Relaxed structures: Im-3m Ta(110) on P-4m2 AlGaAs2(100) [zincblende (110)]

6 cells of Ta(110) on 2 of AlGaAs2(100), with [1-1-1] along [001]; the film is strained by −0.6% and −0.9% in the plane and +0.9% along its normal. The learned potential PET-MAD placed the film on the substrate, for up to three pairs of terminations. DFT then relaxed up to 6 Å on each side of the interface, with the rest of the substrate held and the rest of the film rigid, and the same atoms of each slab alone.

The interface (Al12As24Ga12Ta30), relaxed in r2SCAN+rVV10:
78
Lattice="0 5.6719 0 -7.9918 0 0 0 0 48" pbc="T T F"
As -5.997 4.082 7.158
As -2.001 4.082 7.158
Ga -3.999 5.254 7.85
Ga -0.003 5.254 7.85
Al -5.994 2.846 9.29
Al -1.998 2.846 9.29
As -3.998 1.431 9.407
As -0.002 1.431 9.407
As -5.991 4.216 11.362
As -1.995 4.216 11.362
Ga -7.988 5.653 11.405
Ga -3.992 5.653 11.405
As -3.996 1.421 13.384
As 0 1.421 13.384
Al -5.994 2.836 13.384
Al -1.998 2.836 13.384
Ga -3.996 0 15.382
Ga 0 0 15.382
As -5.994 4.251 15.382
As -1.998 4.251 15.382
As -3.996 1.421 17.38
As 0 1.421 17.38
Al -5.994 2.836 17.38
Al -1.998 2.836 17.38
Ga -3.996 0 19.378
Ga 0 0 19.378
As -5.994 4.251 19.378
As -1.998 4.251 19.378
As -3.996 1.421 21.376
As 0 1.421 21.376
Al -5.994 2.836 21.376
Al -1.998 2.836 21.376
Ga -3.996 0 23.374
Ga 0 0 23.374
As -5.994 4.251 23.374
As -1.998 4.251 23.374
As -3.99 1.483 25.332
As -0.034 1.378 25.399
Al -6.048 2.808 25.351
Al -1.968 2.849 25.378
As -6.017 4.33 27.245
Ga -3.936 5.613 27.184
As -1.993 4.159 27.444
Ga -0.03 0.07 27.509
As -3.718 0.716 29.507
As -7.976 1.544 29.536
Al -2.986 3.166 29.516
Al -5.818 3.518 29.49
Ta -1.812 1.095 31.453
Ta -4.437 4.858 31.516
Ta -7.148 0.028 31.584
Ta -4.5 2.068 31.602
Ta -7.137 2.907 31.65
Ta -1.722 3.946 31.793
Ta -3.122 0.128 33.896
Ta -5.799 1.054 33.939
Ta -0.489 1.984 33.929
Ta -3.136 2.958 33.948
Ta -5.775 3.895 33.937
Ta -0.442 4.834 33.986
Ta -7.12 0.106 36.272
Ta -1.792 1.052 36.272
Ta -4.456 1.997 36.272
Ta -7.12 2.942 36.272
Ta -1.792 3.888 36.272
Ta -4.456 4.833 36.272
Ta -3.125 0.107 38.652
Ta -5.789 1.052 38.652
Ta -0.461 1.998 38.652
Ta -3.125 2.943 38.652
Ta -5.789 3.888 38.652
Ta -0.461 4.834 38.652
Ta -7.121 0.104 40.879
Ta -1.794 1.049 40.879
Ta -4.457 1.994 40.879
Ta -7.121 2.94 40.879
Ta -1.794 3.885 40.879
Ta -4.457 4.83 40.879

The strained slab of Im-3m Ta(110) alone (Ta30), relaxed in r2SCAN+rVV10:
30
Lattice="0 5.6719 0 -7.9918 0 0 0 0 22.4" pbc="T T F"
Ta -7.138 0.117 6.624
Ta -1.809 1.062 6.624
Ta -4.473 2.008 6.624
Ta -7.137 2.953 6.624
Ta -1.809 3.898 6.624
Ta -4.474 4.844 6.624
Ta -3.141 0.117 8.87
Ta -5.805 1.062 8.87
Ta -0.477 2.007 8.871
Ta -3.142 2.953 8.87
Ta -5.805 3.898 8.871
Ta -0.477 4.843 8.871
Ta -7.137 0.117 11.202
Ta -1.809 1.062 11.202
Ta -4.473 2.007 11.202
Ta -7.137 2.953 11.202
Ta -1.809 3.898 11.202
Ta -4.473 4.843 11.202
Ta -3.142 0.117 13.581
Ta -5.806 1.062 13.581
Ta -0.478 2.008 13.581
Ta -3.142 2.953 13.581
Ta -5.806 3.898 13.581
Ta -0.478 4.844 13.581
Ta -7.138 0.114 15.809
Ta -1.81 1.059 15.809
Ta -4.474 2.005 15.809
Ta -7.138 2.95 15.809
Ta -1.81 3.895 15.809
Ta -4.474 4.84 15.809
